Relaxed structures: GaAs0.6875Sb0.3125/GaAs0.9375Sb0.0625 on AlAs0.875Sb0.125(001)

Each layer is strained to the substrate's lattice, and an alloy is one quasirandom cell.

Bulk GaAs0.9375Sb0.0625, strained in its (001) plane (GaAs0.9375Sb0.0625), relaxed in r2SCAN+rVV10:
{"group": "P-4m2", "cell": {"a": 8.101, "c": 11.273}, "sites": [["As", "1a", 0, 0, 0], ["As", "1b", 0.5, 0.5, 0], ["As", "1c", 0.5, 0.5, 0.5], ["As", "2g", 0, 0.5, 0.0001], ["As", "2g", 0, 0.5, 0.5001], ["As", "8l", 0.2519, 0.252, 0.7523], ["Ga", "4j", 0, 0.25, 0.1248], ["Ga", "4j", 0, 0.2608, 0.6317], ["Ga", "4k", 0.2505, 0.5, 0.375], ["Ga", "4k", 0.2518, 0.5, 0.8771], ["Sb", "1d", 0, 0, 0.5]]}

A superlattice of the two layers (41 As, 48 Ga and 7 Sb atoms), relaxed in r2SCAN:
96
Lattice="8.1006 0 0 0 8.1006 0 0 0 34.4713" pbc="T T T"
Ga 0.078 8.086 0.725
Ga 3.967 8.097 0.7
Ga 0.003 4.065 0.826
Ga 4.047 4.052 0.805
As 2.032 4.06 2.234
As 6.068 4.057 2.244
As 2.032 8.092 2.186
Sb 6.064 8.09 2.225
Ga 2.027 2.007 3.611
Ga 2.039 6.095 3.637
Ga 6.072 2.105 3.723
Ga 6.062 5.991 3.748
As 0.033 2.023 5.066
As 4.015 2.022 5.076
As 0.033 6.079 5.077
As 4.017 6.076 5.13
Ga 0.093 4.048 6.446
Ga 0.008 0.004 6.505
Ga 4.044 0.027 6.544
Ga 3.948 4.022 6.489
As 2.001 4.023 7.946
As 2.007 0.02 7.955
As 6.097 0.036 7.954
Sb 6.091 4.035 7.972
Ga 2.023 6.057 9.308
Ga 1.953 2.036 9.408
Ga 6.075 6.19 9.421
Ga 6.177 1.934 9.52
As 0.051 2.027 10.978
Sb 4.027 2.02 10.988
Sb 0.038 6.08 10.968
Sb 4.011 6.074 10.978
Ga 0.119 0.092 12.469
Ga 0.005 3.968 12.518
Ga 4.058 4.044 12.615
Ga 3.915 8.098 12.573
As 1.989 0.019 14.042
Sb 6.094 0.012 13.974
As 2.007 4.029 13.985
As 6.103 4.023 13.995
Ga 2.021 2.042 15.448
Ga 1.999 6.055 15.409
Ga 6.078 2.1 15.508
Ga 6.103 5.986 15.466
As 4.039 6.051 16.82
As 0.013 2.047 16.886
As 4.036 2.046 16.873
As 0.014 6.051 16.876
Ga 4.051 8.085 18.234
Ga 0.019 4.052 18.304
Ga 4.032 4.064 18.275
Ga 0 8.097 18.263
As 2.035 4.058 19.704
As 6.066 4.058 19.671
As 2.035 8.092 19.66
As 6.066 8.092 19.657
Ga 2.04 2.016 21.072
Ga 6.06 2.023 21.06
Ga 2.027 6.084 21.094
Ga 6.073 6.077 21.084
As 8.098 2.022 22.439
As 4.052 2.021 22.495
As 4.052 6.079 22.501
As 8.098 6.08 22.492
Ga 4.051 0.001 23.908
Ga 8.098 0.027 23.867
Ga 4.05 4.05 23.904
Ga 8.099 4.024 23.862
As 2.004 0.019 25.292
As 6.095 0.019 25.29
As 2.004 4.032 25.292
As 6.095 4.032 25.292
Ga 2.019 2.024 26.739
Ga 6.08 2.022 26.735
Ga 1.934 6.077 26.66
Ga 6.165 6.079 26.656
As 4.052 2.021 28.156
As 8.096 2.02 28.154
Sb 4.052 6.08 28.154
As 8.096 6.08 28.153
Ga -0.001 0.006 29.582
Ga 4.058 3.96 29.641
Ga 8.09 4.044 29.56
Ga 4.048 0.09 29.661
As 2.005 0.02 31.033
As 6.092 0.021 31.034
As 2.005 4.031 30.981
As 6.093 4.029 31.022
Ga 1.999 2.054 32.427
Ga 2.023 6.047 32.39
Ga 6.075 6.071 32.416
Ga 6.098 2.029 32.46
As 4.032 2.049 33.821
As 4.034 6.05 33.81
As 0.014 6.051 33.818
As 0.015 2.049 33.871
